Relaxed crystal structures

K2Hg2SnSb (P-6m2), relaxed in r2SCAN:
{"group": "P-6m2", "cell": {"a": 4.853, "c": 10.265}, "sites": [["K", "2g", 0, 0, 0.2504], ["Hg", "1c", "1/3", "2/3", 0], ["Sn", "1e", "2/3", "1/3", 0], ["Sb", "1d", "1/3", "2/3", 0.5], ["Hg", "1f", "2/3", "1/3", 0.5]]}

KBaHg2Sn2 (P-3m1), relaxed in r2SCAN:
{"group": "P-3m1", "cell": {"a": 4.922, "c": 9.814}, "sites": [["K", "1a", 0, 0, 0], ["Ba", "1b", 0, 0, 0.5], ["Hg", "2d", "1/3", "2/3", 0.2543], ["Sn", "2d", "2/3", "1/3", 0.2572]]}

Ba3Hg4Te (R-3m), relaxed in r2SCAN:
{"group": "R-3m", "cell": {"a": 5.103, "c": 37.998}, "sites": [["Te", "3a", 0, 0, 0], ["Ba", "3b", 0, 0, 0.5], ["Ba", "6c", 0, 0, 0.3861], ["Hg", "6c", 0, 0, 0.1117], ["Hg", "6c", 0, 0, 0.2221]]}

NaHgPb (P-6m2), relaxed in r2SCAN:
{"group": "P-6m2", "cell": {"a": 5.118, "c": 3.636}, "sites": [["Na", "1a", 0, 0, 0], ["Hg", "1d", "1/3", "2/3", 0.5], ["Pb", "1f", "2/3", "1/3", 0.5]]}

NaSrHg2Pb2 (P-6m2), relaxed in PBE:
{"group": "P-6m2", "cell": {"a": 5.181, "c": 7.814}, "sites": [["Na", "1a", 0, 0, 0], ["Sr", "1b", 0, 0, 0.5], ["Hg", "2h", "1/3", "2/3", 0.2911], ["Pb", "2i", "2/3", "1/3", 0.2082]]}

KBaHg2Pb2 (P-6m2), relaxed in PBE:
{"group": "P-6m2", "cell": {"a": 5.373, "c": 8.099}, "sites": [["K", "1a", 0, 0, 0], ["Ba", "1b", 0, 0, 0.5], ["Hg", "2h", "1/3", "2/3", 0.2799], ["Pb", "2i", "2/3", "1/3", 0.2142]]}

Ba2Hg2InSn (P-6m2), relaxed in r2SCAN:
{"group": "P-6m2", "cell": {"a": 5.003, "c": 9.422}, "sites": [["Ba", "2g", 0, 0, 0.2468], ["Hg", "1c", "1/3", "2/3", 0], ["In", "1e", "2/3", "1/3", 0], ["Sn", "1d", "1/3", "2/3", 0.5], ["Hg", "1f", "2/3", "1/3", 0.5]]}

Ba2Hg2InSn (P-6m2), relaxed in PBEsol:
{"group": "P-6m2", "cell": {"a": 5.014, "c": 8.753}, "sites": [["Ba", "2g", 0, 0, 0.2461], ["Hg", "1c", "1/3", "2/3", 0], ["In", "1e", "2/3", "1/3", 0], ["Sn", "1d", "1/3", "2/3", 0.5], ["Hg", "1f", "2/3", "1/3", 0.5]]}

NaSrHg2Sn2 (P-6m2), relaxed in r2SCAN:
{"group": "P-6m2", "cell": {"a": 4.97, "c": 7.606}, "sites": [["Na", "1a", 0, 0, 0], ["Sr", "1b", 0, 0, 0.5], ["Hg", "2h", "1/3", "2/3", 0.2793], ["Sn", "2i", "2/3", "1/3", 0.1999]]}

Na2Hg2SnSb (P-6m2), relaxed in r2SCAN:
{"group": "P-6m2", "cell": {"a": 5.159, "c": 6.652}, "sites": [["Na", "2g", 0, 0, 0.2512], ["Hg", "1c", "1/3", "2/3", 0], ["Sn", "1e", "2/3", "1/3", 0], ["Hg", "1d", "1/3", "2/3", 0.5], ["Sb", "1f", "2/3", "1/3", 0.5]]}

NaBaHg2Sn2 (P-6m2), relaxed in PBE:
{"group": "P-6m2", "cell": {"a": 5.124, "c": 7.826}, "sites": [["Na", "1a", 0, 0, 0], ["Ba", "1b", 0, 0, 0.5], ["Hg", "2h", "1/3", "2/3", 0.2522], ["Sn", "2i", "2/3", "1/3", 0.1968]]}

KBaHg2Sn2 (P-6m2), relaxed in r2SCAN:
{"group": "P-6m2", "cell": {"a": 5.188, "c": 7.88}, "sites": [["K", "1a", 0, 0, 0], ["Ba", "1b", 0, 0, 0.5], ["Hg", "2h", "1/3", "2/3", 0.2621], ["Sn", "2i", "2/3", "1/3", 0.202]]}
